Relaxed surfaces of NiFePt2 (P4/mmm)

Miller indices refer to the conventional cell with roughly a = 3.9 Å, c = 3.6 Å. A slab's termination, or an adsorbate's site, needn't be the most stable one. Unless it was free, the lattice is the bulk crystal's, which may come from another functional.

A (111) slab (4 Fe, 4 Ni and 8 Pt atoms, net moment 19 μB), relaxed in RPBE:
16
Lattice="5.3836 0 0 2.5648 4.7334 0 0 0 20.8586" pbc="T T F"
Pt 4.1 0.835 7.121
Pt 2.687 3.207 7.121
Fe 1.453 0.866 7.188
Ni 5.429 3.233 7.191
Fe 6.788 4.043 9.239
Ni 2.825 1.683 9.318
Pt 5.509 1.679 9.351
Pt 4.1 4.044 9.351
Ni 0.248 0.147 11.54
Pt 2.947 0.151 11.508
Pt 1.537 2.519 11.508
Fe 4.233 2.521 11.62
Fe 1.62 0.964 13.671
Pt 4.357 0.995 13.737
Ni 5.592 3.33 13.667
Pt 2.951 3.356 13.737

A (111) slab with H added as an adsorbate (4 Fe, 1 H, 4 Ni and 8 Pt atoms, net moment 19.5 μB), relaxed in RPBE with the first 8 atoms held:
17
Lattice="5.3836 0 0 2.5648 4.7334 0 0 0 20.8586" pbc="T T F"
Pt 4.1 0.835 5.871
Fe 1.453 0.866 5.938
Pt 2.687 3.207 5.871
Ni 5.429 3.233 5.941
Fe 6.788 4.043 7.989
Ni 2.825 1.683 8.068
Pt 5.509 1.679 8.101
Pt 4.1 4.044 8.101
Ni 0.249 0.153 10.286
Pt 2.947 0.155 10.287
Pt 1.542 2.526 10.257
Fe 4.233 2.525 10.357
Fe 1.655 0.974 12.441
Ni 5.617 3.349 12.446
Pt 4.349 0.999 12.514
Pt 2.967 3.379 12.467
H 5.488 1.882 13.472

A (111) slab with H added as an adsorbate (4 Fe, 1 H, 4 Ni and 8 Pt atoms, net moment 19.7 μB), relaxed in RPBE with the first 8 atoms held:
17
Lattice="5.3836 0 0 2.5648 4.7334 0 0 0 20.8586" pbc="T T F"
Pt 4.1 0.835 5.871
Fe 1.453 0.866 5.938
Pt 2.687 3.207 5.871
Ni 5.429 3.233 5.941
Fe 6.788 4.043 7.989
Ni 2.825 1.683 8.068
Pt 5.509 1.679 8.101
Pt 4.1 4.044 8.101
Ni 0.258 0.154 10.3
Pt 2.957 0.155 10.265
Pt 1.545 2.526 10.265
Fe 4.236 2.523 10.366
Fe 1.641 0.977 12.413
Ni 5.624 3.349 12.436
Pt 4.384 0.988 12.528
Pt 2.957 3.384 12.528
H 4.236 2.523 13.481
